Relaxed structures: amorphous B63Si20Mg17 oxide

A learned potential made each cell by melting and quenching, and DFT then relaxed it at 0 K.

A cell of the glass, with its volume free (B26Mg7O62Si8), relaxed in r2SCAN+rVV10:
103
Lattice="10.8958 0 0 0 10.8958 0 0 0 10.8958" pbc="T T T"
Si 6.254 5.579 0.011
O 4.668 9.237 0.037
B 10.834 3.9 0.282
B 4.726 1.043 0.591
O 4.73 2.408 0.747
O 0.9 0.792 0.809
Si 9.416 9.036 1.049
O 7.771 9.117 1.059
B 5.176 9.71 1.221
O 2.749 3.382 1.297
O 5.143 0.154 1.54
O 0.389 3.506 1.509
B 4.112 3.379 1.567
O 6.359 6.011 1.579
O 9.942 10.455 1.612
B 0.2 0.27 1.844
B 1.621 4.032 1.837
O 9.853 7.893 2.118
B 7.128 8.708 2.187
O 5.749 8.917 2.241
O 4.807 4.081 2.442
O 1.69 5.118 2.624
Si 5.446 5.533 2.849
O 0.7 0.406 3.108
O 4.404 6.606 3.285
B 9.175 7.898 3.317
O 7.809 8.235 3.275
B 2.028 5.251 3.941
O 6.504 5.211 4.111
Mg 4.73 8.262 4.155
B 0.102 0.48 4.329
O 9.752 1.003 4.437
O 2.484 4.068 4.511
O 1.943 6.454 4.524
O 9.803 7.637 4.483
O 4.864 0.699 4.747
B 6.065 0.175 5.098
O 7.236 0.861 5.135
B 4.395 1.959 5.069
O 5.066 3.067 5.148
B 6.694 6.018 5.218
O 6.319 7.342 5.201
O 0.835 0.102 5.432
O 3.269 8.247 5.384
O 5.941 9.711 5.365
O 3.027 1.944 5.45
B 2.43 3.205 5.517
B 2.719 7.041 5.498
Si 8.717 1.396 5.623
Mg 6.753 3.584 5.704
O 8.58 2.963 5.885
O 0.048 4.709 5.933
O 8.346 9.084 6.013
Si 9.671 8.097 6.062
Si 6.812 8.59 6.183
O 7.239 5.437 6.306
B 0.941 10.029 6.37
O 0.105 8.97 6.477
O 1.791 3.332 6.732
Mg 9.206 4.861 6.67
O 2.937 6.257 6.677
B 0.85 4.397 6.905
O 9.237 0.585 6.967
O 9.313 6.919 7.057
O 2.015 10.325 7.296
Mg 2.49 1.516 7.465
O 6.318 2.768 7.582
O 6.466 8.159 7.667
B 3.04 6.949 7.832
B 8.398 0.01 7.879
O 7.101 0.519 7.947
B 5.052 3.243 8.029
O 2.284 8.095 7.974
B 2.755 9.347 7.991
O 4.09 2.34 8.235
O 0.744 4.895 8.198
Mg 7.662 6.512 8.191
B 7.086 1.856 8.284
O 4.996 4.568 8.31
O 8.586 4.762 8.552
O 3.944 9.675 8.672
O 8.744 9.888 8.725
O 3.871 6.621 8.883
O 1.765 1.591 9.347
O 7.923 2.248 9.272
B 1.446 4.741 9.339
B 4.111 5.204 9.277
Mg 5.313 8.08 9.253
O 2.804 4.484 9.375
O 10.862 10.65 9.38
B 9.863 9.752 9.489
Si 8.379 3.755 9.763
O 6.66 6.777 9.91
Mg 3.273 2.622 10.029
B 3.747 10.147 10.07
Si 1.247 0.329 10.19
O 4.223 0.627 10.3
O 9.902 8.752 10.443
O 2.361 10.045 10.373
O 0.791 4.78 10.536
O 4.703 5.144 10.604
O 9.687 3.425 10.664
O 7.221 4.287 10.755

A cell of the glass, with its volume free (B24Mg7O59Si8), relaxed in r2SCAN+rVV10:
98
Lattice="10.678 0 0 0 10.678 0 0 0 10.678" pbc="T T T"
O 3.253 0.713 0.045
Si 1.817 10.593 0.081
Mg 10.111 5.378 0.242
B 5.047 7.936 0.21
O 9.794 8.797 0.376
O 7.647 10.295 0.468
O 0.535 0.907 0.642
Mg 2.303 7.549 0.599
O 3.083 5.667 0.725
B 7.198 8.987 0.659
O 10.675 3.606 0.906
O 1.866 9.34 1.013
Mg 9.561 10.632 1.371
O 5.027 7.385 1.482
O 7.801 8.157 1.512
B 9.241 8.165 1.596
O 7.492 3.367 1.735
O 9.662 6.76 1.813
O 6.398 5.455 1.856
B 7.51 1.996 2.108
B 5.255 6.184 2.06
O 8.757 1.501 2.207
B 2.953 5.513 2.248
O 6.31 1.421 2.413
B 6.6 4.202 2.374
O 2.18 6.749 2.542
Mg 9.609 3.309 2.598
O 2.27 4.364 2.668
O 9.687 9.1 2.692
O 3.693 2.401 2.765
O 4.289 5.645 2.882
B 2.496 3.069 2.996
B 9.279 6.264 3.068
O 8.824 5.036 3.225
Si 5.185 2.185 3.341
O 1.399 2.376 3.489
O 5.895 3.693 3.461
B 2.073 7.273 3.805
O 1.142 8.235 4.057
Si 10.232 8.488 4.114
O 9.447 7.046 4.208
O 5.212 1.216 4.624
O 9.797 3.222 4.602
Si 0.45 2.361 4.839
O 2.852 6.828 4.844
O 0.042 0.797 4.964
Mg 4.683 5.341 4.966
Mg 8.62 4.752 5.231
O 9.953 9.332 5.45
O 3.781 3.771 5.469
B 4.427 0.731 5.616
O 6.769 5.337 5.652
O 3.208 1.252 5.928
B 10.622 10.472 5.866
O 1.287 2.987 6.067
B 2.504 7.086 6.213
Si 2.89 2.807 6.33
O 4.905 10.42 6.466
O 1.895 5.949 6.774
B 6.251 5.896 6.785
O 4.978 6.36 6.79
O 2.763 8.148 6.925
O 9.446 5.363 7.141
O 0.503 10.617 7.093
B 4.979 0.333 7.693
O 5.634 1.565 7.739
B 10.32 4.334 7.679
O 9.795 3.112 7.772
O 3.07 2.943 7.953
B 1.827 5.51 8.042
O 6.975 6.024 7.985
Mg 4.038 7.447 8.173
B 0.645 9.886 8.227
B 6.841 1.692 8.347
O 7.517 2.84 8.388
O 0.749 4.743 8.39
O 10.55 8.77 8.446
Si 8.461 5.747 8.462
O 4.374 10.498 8.796
B 8.841 3.044 8.895
O 7.354 0.556 9.002
O 2.826 5.721 8.997
B 2.442 2.947 9.144
O 1.479 10.312 9.2
O 1.253 2.363 9.408
O 8.95 6.995 9.365
O 8.808 4.52 9.502
Si 10.253 7.903 9.761
O 9.331 2.144 9.904
B 4.396 0.434 10.046
O 3.99 7.861 10.08
B 6.843 0.305 10.217
O 3.021 3.654 10.198
B 2.986 4.995 10.228
O 0.669 6.853 10.293
O 6.152 8.661 10.517
O 5.603 0.736 10.616
Si 0.117 2.345 10.561

A cell of the glass, with its volume free (B26Mg7O62Si8), relaxed in r2SCAN+rVV10:
103
Lattice="11.219 0 0 0 11.219 0 0 0 11.219" pbc="T T T"
Si 3.338 3.176 0.069
O 8.407 8.744 0.115
B 1.44 10.196 0.084
O 5.497 1.266 0.502
Mg 9.629 10.146 0.458
Mg 7.209 0.272 0.618
O 4.662 3.99 0.6
O 6.251 7.22 0.586
O 0.308 9.764 0.677
O 6.056 9.865 0.709
O 2.6 10.319 0.879
O 2.563 2.339 1.216
Mg 4.525 10.924 1.161
B 6.631 6.181 1.347
O 2.089 6.889 1.267
O 7.892 5.688 1.429
B 4.56 4.897 1.597
Mg 0.833 8.235 1.706
O 8.678 11.168 1.917
O 5.626 5.568 2.098
O 9.412 4.083 2.238
O 3.33 5.032 2.208
O 0.513 2.929 2.253
B 2.473 6.206 2.318
B 1.857 2.644 2.374
B 8.752 5.268 2.387
B 2.623 10.225 2.389
O 3.575 11.072 2.861
O 1.898 9.324 3.014
Si 10.405 3.185 3.149
O 10.896 7.969 3.167
Si 8.629 0.611 3.363
O 7.137 1.296 3.505
O 9.734 1.781 3.547
O 8.994 6.072 3.472
O 2.471 2.662 3.582
O 2.126 6.325 3.643
B 6.41 2.32 4.012
O 6.841 3.638 3.982
Mg 2.919 4.565 4.139
Si 9.87 7.234 4.121
Mg 3.45 1.115 4.387
Mg 1.379 7.958 4.394
O 10.715 3.957 4.549
O 5.208 2.047 4.65
B 6.104 4.657 4.581
O 8.829 10.761 4.573
O 8.934 8.377 4.81
O 4.761 4.393 4.884
O 6.705 5.767 5.07
B 9.412 9.643 5.073
O 10.958 6.551 5.212
Si 0.039 5.009 5.627
B 4.802 3.105 5.655
O 1.66 4.626 5.758
O 2.992 11.088 5.787
O 2.336 8.667 5.916
O 10.529 9.69 5.904
B 2.707 9.869 5.891
O 3.483 2.778 6.106
O 10.974 0.79 6.224
B 6.822 5.974 6.422
B 11.084 10.712 6.624
O 5.821 3.235 6.66
Si 2.273 3.526 6.858
O 8.052 5.784 7.006
O 6.057 0.91 7.119
B 11.179 1.834 7.101
B 6.554 2.188 7.112
O 10.663 4.791 7.082
O 1.161 2.437 7.197
O 5.745 6.295 7.217
O 7.859 2.477 7.447
O 0.627 10.436 7.742
B 8.889 1.675 7.811
O 10.146 2.253 7.885
O 8.777 0.348 8.131
O 2.699 4.383 8.131
O 5.248 10.134 8.084
B 5.678 0.193 8.211
B 8.106 5.455 8.349
B 10.513 5.03 8.417
B 5.812 5.976 8.567
B 5.215 9.062 8.945
O 9.277 5.173 8.969
O 4.005 8.407 9.036
O 6.957 5.446 9.099
B 0.437 10.435 9.084
O 0.361 5.138 9.242
B 3.734 7.093 9.273
O 5.751 0.794 9.445
Si 1.961 5.126 9.386
O 4.726 6.145 9.354
O 2.443 6.675 9.424
B 9.193 11.188 9.398
O 6.325 8.671 9.622
O 10.374 10.455 9.599
O 1.512 10.46 9.947
O 3.926 2.157 10.156
B 5.071 1.439 10.439
O 8.562 0.294 10.507
O 2.306 4.239 10.673
Si 6.841 8.624 11.203

A cell of the glass, with its volume free (B26Mg7O62Si8), relaxed in r2SCAN+rVV10:
103
Lattice="10.5785 0 0 0 10.5785 0 0 0 10.5785" pbc="T T T"
B 6.378 4.612 0.04
O 7.704 4.984 0.028
O 3.957 9.007 0.074
B 10.087 0.74 0.278
O 8.856 0.165 0.384
O 3.596 0.782 0.628
B 8.104 6.27 0.617
Mg 9.473 4.112 0.685
O 10.352 8.135 0.691
B 3.435 10.015 0.807
O 6.044 3.557 0.877
O 0.523 0.54 1.158
O 3.741 4.16 1.186
O 0.978 4.076 1.324
O 7.012 6.87 1.26
O 7.368 9.212 1.295
O 9.268 5.997 1.443
B 8.411 10.051 1.47
B 4.889 3.514 1.604
B 6.782 8.092 1.815
O 9.176 2.661 1.943
O 2.644 9.652 1.889
Si 10.265 7.164 2.035
Si 1.371 0.03 2.401
Mg 2.363 5.184 2.456
O 1.169 6.77 2.488
B 8.096 2.948 2.676
O 9.011 10.248 2.706
O 4.788 2.838 2.761
O 5.874 8.173 2.827
O 7.699 4.217 2.973
Mg 0.542 2.901 3.056
O 7.225 1.895 3.167
O 3.808 6.533 3.189
O 9.421 7.916 3.206
O 1.826 1.277 3.27
Mg 2.462 8.093 3.306
O 0.671 9.43 3.299
B 9.783 9.25 3.533
Si 5.249 6.96 3.754
Si 5.805 2.342 3.895
O 1.784 4.143 4.012
O 6.44 5.898 4.107
Mg 8.572 0.884 4.246
B 7.253 4.715 4.203
O 9.601 2.654 4.579
O 3.503 9.266 4.636
O 5.063 1.181 4.715
Mg 2.963 0.629 4.872
O 6.287 3.587 4.87
O 9.424 9.725 4.873
O 8.233 4.9 5.24
O 4.098 4.06 5.26
O 5.172 7.64 5.26
B 4.652 8.957 5.317
Si 2.5 3.898 5.432
O 0.854 0.54 5.788
O 7.252 0.842 5.793
O 2.344 2.338 5.849
Si 9.235 3.684 5.794
B 5.306 4.289 5.814
B 5.738 0.609 5.944
O 5.449 9.803 6.016
Mg 6.989 6.425 6.187
Si 10.33 10.019 6.194
O 10.412 4.517 6.451
O 2.109 4.97 6.586
B 1.672 1.4 6.713
O 0.395 8.629 6.675
O 5.769 5.04 6.757
B 0.83 5.315 6.907
O 8.561 2.78 6.977
O 2.733 0.406 7.088
O 5.287 1.347 7.093
Si 8.122 1.241 7.162
O 9.321 0.151 7.252
O 8.251 7.141 7.492
O 0.597 6.456 7.591
B 0.239 7.732 7.704
O 0.961 1.97 7.79
B 2.528 10.252 8.202
B 5.835 1.094 8.304
O 3.183 9.061 8.383
O 7.195 1.063 8.472
B 7.783 7.137 8.708
B 0.793 1.231 8.901
O 10.489 8.267 8.931
O 6.446 7.176 9.008
O 1.608 0.115 9.147
O 4.133 7.109 9.298
O 5.086 0.778 9.405
B 5.337 6.5 9.382
B 3.756 8.415 9.428
O 10.347 1.519 9.762
O 10.54 4.664 9.808
O 3.852 2.724 9.857
O 2.316 4.522 9.92
O 5.391 5.222 9.917
O 8.622 7.158 9.936
B 9.878 7.838 10.032
B 4.179 1.437 10.139
B 3.315 3.827 10.458
B 1.047 4.433 10.514

A cell of the glass, with its volume free (B24Mg6O58Si8), relaxed in r2SCAN+rVV10:
96
Lattice="10.6065 0 0 0 10.6065 0 0 0 10.6065" pbc="T T T"
O 9.993 0.169 0.31
O 8.827 6.534 0.28
B 5.807 1.535 0.372
B 0.799 2.982 0.433
Si 7.193 6.428 0.398
B 2.417 1.118 0.71
O 5.52 2.825 0.674
Si 10.184 7.219 0.88
O 6.599 7.82 0.946
O 6.813 0.851 0.974
O 4.511 9.073 1.028
O 1.575 2.05 1.175
O 0.047 3.766 1.325
O 6.747 5.143 1.266
O 2.994 0.25 1.599
O 9.705 8.528 1.679
B 5.737 8.515 1.837
B 3.549 9.654 1.848
Si 9.798 10.114 1.809
Si 5.863 3.928 1.851
O 0.42 6.289 1.857
B 7.158 10.591 1.982
O 4.41 4.447 2.346
O 8.448 0.085 2.432
Si 0.573 4.786 2.44
O 6.34 9.65 2.486
O 2.134 4.584 2.778
O 0.422 10.502 2.765
O 5.167 7.661 2.871
O 6.695 3.215 3.045
O 3.191 9.009 3.015
B 3.364 4.203 3.184
B 3.987 8.011 3.52
O 10.324 4.843 3.818
Si 0.596 0.787 4.085
O 1.858 1.758 4.064
B 7.082 4.032 4.123
O 9.92 1.746 4.226
O 6.598 5.236 4.318
O 3.56 3.635 4.438
O 9.223 6.869 4.464
B 10.33 6.019 4.571
Mg 5.759 6.839 4.589
O 3.816 7.36 4.689
O 7.507 0.923 4.919
O 8.03 3.492 4.971
Si 8.663 2.065 5.139
Si 2.695 2.503 5.23
O 0.773 6.279 5.391
B 8.258 6.75 5.432
O 0.726 10.392 5.386
O 7.229 7.665 5.589
O 3.674 1.269 5.73
B 6.983 0.259 5.94
Mg 2.367 7.277 5.944
O 5.661 10.514 5.991
B 4.895 1.045 6.263
O 8.523 5.784 6.407
O 1.803 3.031 6.482
B 1.501 10.176 6.46
O 9.118 1.872 6.711
O 2.429 9.156 6.676
Mg 1.077 4.869 6.84
O 5.528 2.043 6.987
O 2.818 5.73 7.123
O 7.787 10.521 7.082
Mg 7.208 8.577 7.294
O 4.708 4.234 7.401
B 8.732 0.894 7.544
B 4.082 5.457 7.475
B 9.273 6.156 7.489
O 1.554 0.26 7.666
B 4.688 2.925 7.659
O 4.885 6.533 7.8
O 10.321 5.581 7.995
O 8.754 7.453 7.991
B 2.642 9.835 8.044
O 0.243 8.519 8.296
O 3.894 10.498 8.28
Mg 1.697 2.155 8.37
O 3.794 2.378 8.545
B 9.531 8.368 8.616
B 5.799 6.95 8.729
O 5.995 8.311 8.739
O 9.234 0.883 8.802
O 2.399 8.911 9.144
B 3.901 1.078 9.21
B 1.156 8.359 9.323
O 8.889 9.254 9.434
O 6.504 6.116 9.539
O 0.797 3.099 9.73
Mg 4.819 9.431 9.737
B 9.373 10.519 9.748
O 5.13 0.849 9.977
O 2.678 1.016 9.973
O 0.74 7.722 10.438

A cell of the glass, with its volume free (B26Mg7O62Si8), relaxed in r2SCAN+rVV10:
103
Lattice="10.8098 0 0 0 10.8098 0 0 0 10.8098" pbc="T T T"
B 9.662 6.789 0.141
O 2.921 3.556 0.28
B 5.045 10.433 0.479
Si 1.034 10.216 0.842
Si 2.858 5.043 0.914
O 4.201 0.581 0.962
O 4.977 9.153 1.017
O 4.356 5.651 1.191
O 1.855 0.74 1.427
O 9.843 4.216 1.478
O 9.738 6.587 1.47
B 6.116 8.546 1.533
O 1.742 8.897 1.505
O 10.43 10.441 1.546
O 7.294 9.1 1.621
B 3.197 0.991 1.756
B 9.216 5.375 1.942
B 9.54 3.071 2.108
O 5.91 7.245 2.116
B 4.724 6.523 2.17
O 8.304 2.433 2.273
O 2.088 5.074 2.349
Mg 8.854 9.688 2.433
O 8.202 5.344 2.801
O 3.336 1.629 2.947
O 5.376 2.941 2.927
B 1.594 8.772 2.871
O 10.336 2.406 3.029
Mg 0.646 0.789 3.173
O 3.952 6.689 3.291
Mg 6.989 3.835 3.444
O 1.522 7.518 3.429
B 8.941 1.85 3.476
B 4.513 2.189 3.541
Si 2.418 6.175 3.487
Mg 7.278 6.909 3.707
O 1.486 9.841 3.717
O 9.082 0.434 3.762
O 8.676 8.36 3.922
O 8.339 2.588 4.592
O 6.377 5.271 4.603
O 4.619 1.859 4.905
O 2.154 5.563 4.955
B 9.487 8.481 4.98
B 9.573 0.215 5.147
O 0.002 1.085 5.247
O 6.007 7.41 5.372
B 5.761 6.073 5.488
Mg 2.191 9.481 5.5
O 9.893 9.694 5.515
O 10.073 7.377 5.555
O 4.107 10.071 5.576
Si 3.974 0.826 5.936
B 8.377 2.122 5.876
O 2.331 0.979 6.013
B 1.739 6.331 6.002
O 8.599 0.774 6.107
O 2.362 7.534 6.298
Mg 5.344 8.845 6.423
Si 0.902 1.514 6.544
O 4.903 5.588 6.528
O 0.656 5.935 6.742
B 10.289 6.633 6.658
O 6.14 3.571 6.825
O 8.344 2.93 6.942
O 0.915 3.031 7.066
B 5.034 4.357 7.082
O 4.569 1.127 7.406
B 7.353 3.75 7.381
O 6.914 9.333 7.53
O 1.754 9.395 7.539
O 9.345 6.55 7.641
B 2.48 8.097 7.691
O 0.356 0.699 7.843
Mg 8.353 10.657 7.834
O 4.125 3.774 7.932
O 3.945 8.32 7.88
B 0.511 3.575 8.281
O 7.588 4.721 8.307
O 10.123 4.169 8.376
Si 0.677 10.093 8.54
Si 4.409 2.261 8.558
B 6.954 8.486 8.579
O 9.944 9.471 8.556
Si 9.053 5.307 8.662
O 1.87 7.362 8.742
B 4.638 7.474 8.737
O 5.979 7.561 8.866
O 7.726 0.953 9.195
O 3 1.97 9.326
O 1.235 3.546 9.438
O 5.691 2.157 9.506
O 3.968 6.569 9.492
O 8.02 8.427 9.454
B 9.351 8.592 9.466
B 2.6 6.65 9.638
B 6.503 1.014 9.673
B 2.376 3.018 9.945
O 1.195 10.19 10.047
O 9.064 5.842 10.168
O 5.919 10.696 10.291
O 10.118 7.975 10.399
O 2.035 6.014 10.698
